Relaxed surfaces of KAgBiCl5 (C2/c)

Miller indices refer to the conventional cell with roughly a = 8.9 Å, b = 12.6 Å, c = 10.2 Å, beta = 111.9°. A slab's termination, or an adsorbate's site, needn't be the most stable one. Unless it was free, the lattice is the bulk crystal's, which may come from another functional.

A (110) slab (4 Ag, 4 Bi, 20 Cl and 4 K atoms), relaxed in r2SCAN with the first 10 atoms held:
32
Lattice="7.5459 0 0 -1.9088 9.7291 0 0 0 27.4723" pbc="T T F"
Cl 3.782 6.775 12.085
Cl 0.128 7.307 12.514
Ag 5.493 8.655 12.518
K 6.037 3.71 12.791
Cl 3.494 1.666 12.912
Cl 6.693 0.332 14.56
K 2.242 8.017 14.681
Ag 2.786 3.072 14.955
Cl 0.604 4.421 14.958
Cl 4.496 4.953 15.387
Cl 1.849 1.76 7.837
Cl 3.214 6.869 8.095
K 6.777 0.064 8.199
Cl -0.599 7.442 8.845
Ag 5.089 5.933 9.667
Cl 4.86 3.454 9.839
Cl 2.286 9.653 10.028
Bi 2.51 2.1 10.321
Bi 1.618 7.04 10.268
Cl 0.968 4.388 10.572
Cl 0.136 0.997 11.001
Cl 2.505 1.002 16.471
Cl -0.235 7.34 16.9
Bi -0.885 4.687 17.204
Bi -1.778 9.627 17.151
Cl 5.993 2.075 17.444
Cl 3.418 8.274 17.633
Ag 3.189 5.794 17.806
Cl 1.331 4.285 18.627
K 3.411 1.935 19.273
Cl 5.065 4.858 19.378
Cl 0.792 0.239 19.635

A (11-2) slab (6 Ag, 6 Bi, 30 Cl and 6 K atoms), relaxed in r2SCAN with the first 16 atoms held:
48
Lattice="7.5459 0 0 0.3543 14.7217 0 0 0 28.1499" pbc="T T F"
Cl 0.817 12.401 12.261
Cl 1.41 8.7 12.77
Cl 4.639 10.992 12.78
Cl 3.764 2.005 13.316
Ag 2.119 6.271 13.27
K 5.659 13.852 13.45
Cl 7.418 1.404 13.64
Bi 5.859 3.573 14.075
Bi 2.263 10.934 14.075
Cl 4.3 5.742 14.51
K 6.414 8.016 14.7
Cl 0.408 5.141 14.834
Ag 2.053 0.875 14.88
Cl 7.433 10.876 15.37
Cl 3.116 13.168 15.38
Cl 3.709 9.467 15.889
Cl 6.803 5.637 8.122
Cl 3.643 7.481 8.104
Cl 3.586 3.265 8.491
Cl 6.834 11.103 9.172
Cl 2.772 10.696 9.395
Bi 4.674 5.651 9.537
K 0.831 8.034 9.478
Ag 4.877 1.587 9.648
Bi 1.28 12.793 9.728
Cl 6.796 0.219 10.255
Ag 4.952 9.825 10.426
Cl 3.334 14.363 10.48
K 1.458 2.496 10.903
Cl 2.118 5.515 10.872
Cl 5.705 7.554 11.243
Cl 6.184 3.873 11.392
Cl 5.534 3.273 16.758
Cl 6.367 14.313 16.907
K 2.713 4.65 17.247
Cl 2.054 1.631 17.278
Cl 1.192 7.505 17.67
Ag 7.12 12.043 17.724
Cl 4.922 6.927 17.895
Bi 3.246 9.074 18.422
Ag 6.84 5.559 18.502
Bi 7.044 1.495 18.613
K 3.696 13.834 18.672
Cl 1.755 11.172 18.755
Cl 5.238 10.765 18.978
Cl 0.586 3.881 19.659
Cl 4.915 1.509 20.028
Cl 0.883 14.386 20.046
